Relaxed surfaces of DyNi3As2 (C2/m)

Miller indices refer to the conventional cell with roughly a = 15.5 Å, b = 3.9 Å, c = 9.4 Å, beta = 106.5°. A slab's termination, or an adsorbate's site, needn't be the most stable one. Unless it was free, the lattice is the bulk crystal's, which may come from another functional.

A (11-3) slab (24 As, 12 Dy and 36 Ni atoms), relaxed in RPBE with the first 36 atoms held:
72
Lattice="8.0684 0 0 2.6447 14.0325 0 0 0 24.0172" pbc="T T F"
As 2.241 9.853 6.279
As 1.712 4.343 6.491
As 5.654 5.487 6.5
Ni 2.174 2.064 6.923
Ni 6.203 0.054 7.128
Dy 7.177 2.986 7.119
Dy 3.074 6.906 7.063
As 0.57 0.338 7.245
Ni 7.95 5.877 7.174
Ni 8.531 11.222 7.184
Ni 2.883 11.961 7.209
Ni 6.063 7.656 7.342
Ni 8.573 8.578 7.25
Ni 4.299 9.832 7.347
As 4.448 1.572 7.415
Dy 5.746 12.787 7.393
Ni 3.929 4.003 7.546
As 6.627 10.002 7.49
Ni 1.439 4.633 8.907
As 9.287 12.643 8.881
As 8.876 7.046 9.038
As 4.622 8.245 9.182
Ni 4.835 0.152 9.396
Ni 7.372 0.896 9.393
Ni 5.272 2.805 9.419
Dy 2.1 9.816 9.395
Dy 6.186 5.742 9.494
Ni 7.104 8.786 9.521
Dy 2.192 1.681 9.635
Ni 3.467 12.787 9.623
Ni 5.077 10.611 9.684
Ni 7.496 11.386 9.657
As 7.785 3.25 9.94
As 3.543 4.451 9.976
Ni 2.944 6.805 10.14
As 5.719 12.943 10.271
As 5.73 1.421 11.247
Ni 8.505 7.558 11.377
As 7.907 9.914 11.54
As 3.664 11.112 11.577
Ni 6.373 3.753 11.832
Ni 7.983 1.578 11.891
Ni 3.952 2.979 11.86
Dy 9.259 12.684 11.883
Ni 4.342 5.579 11.996
Dy 5.262 8.62 12.022
Ni 3.969 0.18 12.121
Dy 1.28 4.549 12.123
Ni 6.181 11.561 12.1
Ni 4.074 13.469 12.123
As 6.825 6.118 12.334
As 2.571 7.319 12.481
As 2.163 1.721 12.638
Ni 1.94 9.73 12.612
As 4.821 4.366 14.03
Ni 7.523 10.362 13.97
Dy 5.702 1.579 14.125
As 7.005 12.796 14.104
Ni 7.15 4.531 14.17
Ni 5.387 6.71 14.178
Ni 0.501 2.406 14.304
Ni 2.919 3.143 14.335
Ni 2.875 5.788 14.267
Ni 3.498 8.489 14.345
As 2.81 14.03 14.28
Ni 2.599 0.278 14.389
Dy 4.269 11.381 14.394
Dy 8.373 7.461 14.455
Ni 9.28 12.298 14.593
As 5.793 8.882 15.014
As 9.736 10.022 15.03
As 1.139 4.515 15.239
